Relaxed structures from a DFT study of Al(N(CH3)2)2 adsorbed on Al/Ni-terminated NiAl(110)

They can include metastable forms and reference structures, such as a clean host or a free molecule. Learned potentials proposed many of the starting structures, and made any amorphous part.

A slab (Al33C4H12N2Ni32), relaxed in rev-vdW-DF2 with the first 32 atoms held:
83
Lattice="9.9787 0 0 -3.3262 9.408 0 0 0 25" pbc="T T F"
Ni 0 0 6
Al 2.495 0 6
Ni 4.989 0 6
Al 7.484 0 6
Al -0.832 2.352 6
Ni 1.663 2.352 6
Al 4.158 2.352 6
Ni 6.652 2.352 6
Ni -1.663 4.704 6
Al 0.832 4.704 6
Ni 3.326 4.704 6
Al 5.821 4.704 6
Al -2.495 7.056 6
Ni 0 7.056 6
Al 2.495 7.056 6
Ni 4.989 7.056 6
Al 0.832 1.176 8.037
Ni 3.326 1.176 8.037
Al 5.821 1.176 8.037
Ni 8.316 1.176 8.037
Ni 0 3.528 8.037
Al 2.495 3.528 8.037
Ni 4.989 3.528 8.037
Al 7.484 3.528 8.037
Al -0.832 5.88 8.037
Ni 1.663 5.88 8.037
Al 4.158 5.88 8.037
Ni 6.653 5.88 8.037
Ni -1.663 8.232 8.037
Al 0.832 8.232 8.037
Ni 3.326 8.232 8.037
Al 5.821 8.232 8.037
Ni 5.001 0 10.027
Ni 9.973 0.002 10.032
Al -0.825 2.349 10.044
Al 4.165 2.349 10.034
Ni 1.661 2.358 10.031
Ni 3.318 4.701 10.03
Ni 0.004 7.045 10.025
Al -2.49 7.051 10.033
Ni 4.987 7.064 10.028
Al -0.816 9.397 10.049
Al 7.488 0.005 10.071
Ni 6.689 2.379 10.084
Al 0.827 4.697 10.073
Al 5.811 4.71 10.059
Ni 8.301 4.662 10.084
Al 2.497 7.053 10.065
Ni 3.362 1.179 11.963
Ni 8.379 1.211 12.026
Ni -0.013 3.453 12.03
Ni 4.949 3.52 11.952
Ni 1.672 5.878 11.992
Ni 6.646 5.922 11.95
Ni -1.655 8.199 11.961
Ni 3.329 8.224 11.991
Al 0.895 1.134 12.08
Al 5.848 1.167 12.12
Al -0.813 5.859 12.116
Al 2.482 3.523 12.168
Al 4.162 5.877 12.163
Al 0.838 8.226 12.159
Al 5.819 8.245 12.162
Al 7.385 3.599 12.412
Al 9.134 2.323 14.089
N 7.602 3.46 14.473
H 1.287 0.395 14.621
H -1.21 5.224 14.746
H 6.31 1.789 14.766
H 7.007 5.468 14.901
H 5.521 3.38 14.953
C 6.451 2.814 15.142
C 7.836 4.771 15.117
C 1.015 0.739 15.632
N -0.073 1.698 15.6
H 1.929 1.172 16.088
H 6.616 2.757 16.232
H 7.925 4.659 16.211
H -2.585 9.248 16.22
C -0.436 2.109 16.944
H 8.721 2.835 16.933
H 0.42 2.579 17.468
H 9.222 1.243 17.557

A slab (Al33C4H12N2Ni32), relaxed in rev-vdW-DF2 with the first 32 atoms held:
83
Lattice="9.9787 0 0 -3.3262 9.408 0 0 0 25" pbc="T T F"
Ni 0 0 6
Al 2.495 0 6
Ni 4.989 0 6
Al 7.484 0 6
Al -0.832 2.352 6
Ni 1.663 2.352 6
Al 4.158 2.352 6
Ni 6.652 2.352 6
Ni -1.663 4.704 6
Al 0.832 4.704 6
Ni 3.326 4.704 6
Al 5.821 4.704 6
Al -2.495 7.056 6
Ni 0 7.056 6
Al 2.495 7.056 6
Ni 4.989 7.056 6
Al 0.832 1.176 8.037
Ni 3.326 1.176 8.037
Al 5.821 1.176 8.037
Ni 8.316 1.176 8.037
Ni 0 3.528 8.037
Al 2.495 3.528 8.037
Ni 4.989 3.528 8.037
Al 7.484 3.528 8.037
Al -0.832 5.88 8.037
Ni 1.663 5.88 8.037
Al 4.158 5.88 8.037
Ni 6.653 5.88 8.037
Ni -1.663 8.232 8.037
Al 0.832 8.232 8.037
Ni 3.326 8.232 8.037
Al 5.821 8.232 8.037
Ni 4.989 0.005 10.031
Al 7.484 0 10.034
Ni 1.667 2.354 10.031
Al 4.157 2.351 10.05
Al 0.832 4.704 10.034
Al 5.821 4.704 10.032
Al -2.493 7.058 10.049
Ni -0.004 7.055 10.031
Ni 6.653 9.404 10.031
Al 2.495 0 10.061
Al -0.824 2.347 10.059
Ni 6.667 2.383 10.065
Ni 3.351 4.729 10.065
Ni 8.291 4.68 10.065
Ni 4.975 7.025 10.065
Al 2.487 7.062 10.059
Ni 8.33 1.138 11.962
Ni 3.323 1.173 11.984
Ni 0.041 3.527 11.962
Ni 5.019 3.571 11.972
Ni 6.623 5.838 11.971
Ni 1.622 5.882 11.962
Ni -1.661 8.236 11.984
Ni 3.311 8.271 11.962
Al 5.816 1.202 12.12
Al 2.52 3.533 12.12
Al -0.857 5.876 12.119
Al 5.825 8.207 12.119
Al 0.836 1.173 12.165
Al 0.827 8.235 12.166
Al 7.601 3.446 12.415
Al 4.041 5.963 12.414
Al 5.821 4.703 13.903
N 7.261 3.688 14.607
N 4.381 5.723 14.607
H 6.119 1.91 14.845
H 3.087 4.053 14.845
H -1.427 5.362 14.844
H 5.528 7.499 14.844
H 7.859 1.731 15.197
H -0.672 3.783 15.194
H 2.337 5.633 15.196
H 3.788 7.682 15.192
C 6.992 2.41 15.291
C 8.376 4.37 15.29
C 3.267 5.043 15.291
C 4.653 7.001 15.289
H 6.788 2.576 16.365
H 8.152 4.506 16.364
H 3.491 4.906 16.364
H 4.855 6.836 16.363

A slab (Al33C4H12N2Ni32), relaxed in rev-vdW-DF2 with the first 32 atoms held:
83
Lattice="9.9787 0 0 -3.3262 9.408 0 0 0 25" pbc="T T F"
Ni 0 0 6
Al 2.495 0 6
Ni 4.989 0 6
Al 7.484 0 6
Al -0.832 2.352 6
Ni 1.663 2.352 6
Al 4.158 2.352 6
Ni 6.652 2.352 6
Ni -1.663 4.704 6
Al 0.832 4.704 6
Ni 3.326 4.704 6
Al 5.821 4.704 6
Al -2.495 7.056 6
Ni 0 7.056 6
Al 2.495 7.056 6
Ni 4.989 7.056 6
Al 0.832 1.176 8.037
Ni 3.326 1.176 8.037
Al 5.821 1.176 8.037
Ni 8.316 1.176 8.037
Ni 0 3.528 8.037
Al 2.495 3.528 8.037
Ni 4.989 3.528 8.037
Al 7.484 3.528 8.037
Al -0.832 5.88 8.037
Ni 1.663 5.88 8.037
Al 4.158 5.88 8.037
Ni 6.653 5.88 8.037
Ni -1.663 8.232 8.037
Al 0.832 8.232 8.037
Ni 3.326 8.232 8.037
Al 5.821 8.232 8.037
Ni 5.001 0 10.027
Ni 9.973 0.001 10.032
Al -0.825 2.348 10.044
Al 4.165 2.349 10.034
Ni 1.661 2.358 10.031
Ni 3.318 4.702 10.03
Ni 0.004 7.045 10.026
Al -2.49 7.051 10.033
Ni 4.988 7.064 10.029
Al -0.816 9.397 10.049
Al 7.488 0.006 10.072
Ni 6.688 2.379 10.084
Al 0.827 4.697 10.073
Al 5.812 4.71 10.059
Ni 8.301 4.662 10.084
Al 2.498 7.054 10.065
Ni 3.362 1.179 11.962
Ni 8.38 1.212 12.027
Ni -0.013 3.453 12.029
Ni 4.949 3.52 11.952
Ni 1.672 5.879 11.992
Ni 6.647 5.922 11.95
Ni -1.654 8.199 11.961
Ni 3.33 8.224 11.992
Al 0.895 1.134 12.079
Al 5.848 1.167 12.12
Al -0.813 5.859 12.117
Al 2.482 3.523 12.167
Al 4.162 5.877 12.163
Al 0.839 8.226 12.159
Al 5.82 8.245 12.164
Al 7.385 3.599 12.412
Al 9.14 2.334 14.09
N 7.598 3.458 14.473
H 1.379 0.506 14.622
H -1.216 5.223 14.749
H 6.309 1.784 14.763
H 5.515 3.373 14.945
H 7 5.463 14.908
C 6.446 2.81 15.138
C 7.832 4.767 15.12
C 1.079 0.822 15.634
N -0.05 1.732 15.601
H 1.966 1.287 16.109
H 6.606 2.755 16.229
H 7.923 4.652 16.214
H -2.488 9.309 16.205
C -0.444 2.11 16.946
H 8.683 2.8 16.936
H 9.245 1.223 17.545
H 0.387 2.608 17.486

A slab (Al33C4H12N2Ni32), relaxed in rev-vdW-DF2 with the first 32 atoms held:
83
Lattice="9.9787 0 0 -3.3262 9.408 0 0 0 25" pbc="T T F"
Ni 0 0 6
Al 2.495 0 6
Ni 4.989 0 6
Al 7.484 0 6
Al -0.832 2.352 6
Ni 1.663 2.352 6
Al 4.158 2.352 6
Ni 6.652 2.352 6
Ni -1.663 4.704 6
Al 0.832 4.704 6
Ni 3.326 4.704 6
Al 5.821 4.704 6
Al -2.495 7.056 6
Ni 0 7.056 6
Al 2.495 7.056 6
Ni 4.989 7.056 6
Al 0.832 1.176 8.037
Ni 3.326 1.176 8.037
Al 5.821 1.176 8.037
Ni 8.316 1.176 8.037
Ni 0 3.528 8.037
Al 2.495 3.528 8.037
Ni 4.989 3.528 8.037
Al 7.484 3.528 8.037
Al -0.832 5.88 8.037
Ni 1.663 5.88 8.037
Al 4.158 5.88 8.037
Ni 6.653 5.88 8.037
Ni -1.663 8.232 8.037
Al 0.832 8.232 8.037
Ni 3.326 8.232 8.037
Al 5.821 8.232 8.037
Al 2.497 0.002 10.049
Ni 1.663 2.346 10.031
Al -0.831 2.351 10.034
Ni 6.653 2.356 10.031
Ni 3.332 4.705 10.031
Al 5.82 4.701 10.049
Al -2.494 7.056 10.031
Al 2.496 7.056 10.034
Ni 1.66 9.407 10.031
Al 7.477 0.005 10.059
Al 4.158 2.352 10.06
Ni -1.648 4.734 10.065
Al 0.84 4.698 10.059
Ni -0.023 7.032 10.065
Ni 5.014 7.08 10.065
Ni 6.639 9.377 10.065
Ni 3.33 1.18 11.984
Ni 8.302 1.213 11.962
Ni 0.015 3.487 11.962
Ni 4.987 3.523 11.984
Ni 1.706 5.88 11.962
Ni 6.682 5.921 11.97
Ni -1.691 8.191 11.97
Ni 3.286 8.233 11.962
Al 0.837 1.149 12.121
Al 7.479 3.553 12.12
Al 4.185 5.883 12.121
Al 0.807 8.228 12.12
Al 5.818 1.178 12.166
Al 2.499 3.525 12.164
Al -0.716 5.798 12.405
Al 5.706 8.312 12.413
Al -2.49 7.055 13.901
N -1.051 6.035 14.601
N 6.049 8.071 14.607
H 0.543 0.437 14.846
H 7.779 4.262 14.837
H 4.762 6.395 14.845
H 0.241 7.706 14.837
H 8.781 0.621 15.197
H -0.459 4.073 15.18
H 0.996 6.126 15.18
H 4.004 7.971 15.196
C -1.322 4.756 15.281
C 0.066 6.714 15.281
C 4.936 7.386 15.291
C 6.32 9.348 15.291
H -1.522 4.918 16.356
H -0.153 6.848 16.356
H 5.161 7.25 16.364
H 6.523 9.182 16.365

A slab (Al33C4H12N2Ni32), relaxed in rev-vdW-DF2 with the first 32 atoms held:
83
Lattice="9.9787 0 0 -3.3262 9.408 0 0 0 25" pbc="T T F"
Ni 0 0 6
Al 2.495 0 6
Ni 4.989 0 6
Al 7.484 0 6
Al -0.832 2.352 6
Ni 1.663 2.352 6
Al 4.158 2.352 6
Ni 6.652 2.352 6
Ni -1.663 4.704 6
Al 0.832 4.704 6
Ni 3.326 4.704 6
Al 5.821 4.704 6
Al -2.495 7.056 6
Ni 0 7.056 6
Al 2.495 7.056 6
Ni 4.989 7.056 6
Al 0.832 1.176 8.037
Ni 3.326 1.176 8.037
Al 5.821 1.176 8.037
Ni 8.316 1.176 8.037
Ni 0 3.528 8.037
Al 2.495 3.528 8.037
Ni 4.989 3.528 8.037
Al 7.484 3.528 8.037
Al -0.832 5.88 8.037
Ni 1.663 5.88 8.037
Al 4.158 5.88 8.037
Ni 6.653 5.88 8.037
Ni -1.663 8.232 8.037
Al 0.832 8.232 8.037
Ni 3.326 8.232 8.037
Al 5.821 8.232 8.037
Ni 4.987 0.006 10.031
Ni 6.644 2.35 10.03
Ni -1.665 4.712 10.028
Al 0.837 4.699 10.033
Ni 3.33 4.693 10.026
Al 2.51 7.045 10.049
Ni -0.006 7.058 10.032
Ni 5.001 7.056 10.027
Al -0.826 9.405 10.044
Al 4.165 9.405 10.034
Ni 0.036 0.027 10.084
Ni 1.648 2.31 10.084
Al 4.153 2.345 10.073
Al 9.138 2.358 10.059
Al 5.823 4.702 10.065
Al -2.491 7.062 10.072
Ni 3.312 1.101 12.03
Ni 8.275 1.168 11.951
Ni 4.998 3.527 11.992
Ni -0.006 3.57 11.95
Ni 1.672 5.847 11.961
Ni 6.655 5.872 11.992
Ni 3.362 8.235 11.963
Ni -1.6 8.268 12.027
Al 2.513 3.508 12.117
Al 0.895 8.19 12.08
Al 5.847 8.223 12.12
Al 5.808 1.171 12.167
Al 7.488 3.525 12.163
Al -0.833 5.894 12.163
Al 4.165 5.875 12.159
Al 0.732 1.247 12.411
Al -0.843 9.386 14.09
N 0.946 1.108 14.472
H 1.342 7.52 14.623
H 2.111 2.873 14.747
H 6.307 8.843 14.763
H 8.841 1.025 14.945
H 0.348 3.114 14.904
C 9.772 0.461 15.138
C 1.179 2.418 15.118
C 1.049 7.844 15.635
N -0.063 8.775 15.601
H 1.946 8.294 16.107
H -0.046 0.406 16.229
H 1.269 2.304 16.212
H 0.792 6.93 16.209
H 2.039 0.461 16.935
C -0.447 9.165 16.946
H 3.719 0.243 17.482
H -0.751 8.286 17.549
